Tetragonal TaIr4Al5 from first principles

The starting structure is a guess, made by putting other elements into a known structure and scaling its cell.

r2SCAN: meta-GGA DFT (our DFT code), gave the structure
PBEsol: plane-wave DFT (our DFT code), relaxed for itself
PET-OMat-S: machine-learned potential, relaxed for itself

Computing times, on virtual CPUs of a shared AMD EPYC server
Method | k-points | One run
r2SCAN (our DFT code) | 10×10×2 | 52 s on 1 CPU
r2SCAN (VASP) | 10×10×2 | not given
PBEsol (our DFT code) | 10×10×2 | 24 s on 1 CPU
SCAN+rVV10 (VASP) | 10×10×2 | not given
r2SCAN+SOC (our DFT code) | 10×10×2 | 84 s on 1 CPU
HSE06 (our DFT code) | 10×10×2 | 52 s on 4 CPUs
PET-OMat-S | n/a | under 1 s on 1 CPU
One run is the wall time to compute the 10-atom cell from scratch, at fixed geometry with those k-points, plus any analysis of its bands, orbitals and charges, which differs between methods.

The density of states is a broadened average over interpolated bands, and can be 20% or more from the value at the Fermi level itself.

data_TaIr4Al5
_symmetry_space_group_name_H-M 'P4/mmm'
_symmetry_Int_Tables_number 123
_cell_length_a 2.955
_cell_length_b 2.955
_cell_length_c 16.059
_cell_angle_alpha 90
_cell_angle_beta 90
_cell_angle_gamma 90
loop_
_atom_site_label
_atom_site_fract_x
_atom_site_fract_y
_atom_site_fract_z
Al1 0.5 0.5 0.5
Al2 0.5 0.5 0.1201
Al3 0.5 0.5 0.3095
Ta1 0 0 0
Ir1 0 0 0.2156
Ir2 0 0 0.4057

At 0 K, PBEsol finds no imaginary vibration at the zone centre.

Formation energy (eV/atom): r2SCAN gives −0.892, PBEsol gives −0.791, PET-OMat-S gives −0.806
Volume per atom (Å³): r2SCAN gives 14.03, PBEsol gives 13.95, PET-OMat-S gives 14.33
Bulk modulus (GPa): PBEsol gives 222, PET-OMat-S gives 207
Density of states at E_F (states/eV per atom): r2SCAN gives 0.21, PBEsol gives 0.24
Shear modulus (GPa): PBEsol gives 120, PET-OMat-S gives 107
Debye temperature from elasticity (K): PBEsol gives 420, PET-OMat-S gives 398
Highest phonon at Γ (cm⁻¹): PBEsol gives 444, PET-OMat-S gives 424

It has no band gap in r2SCAN, and the states at the Fermi level are mainly Ir d and Ta d. It has none in HSE06 either.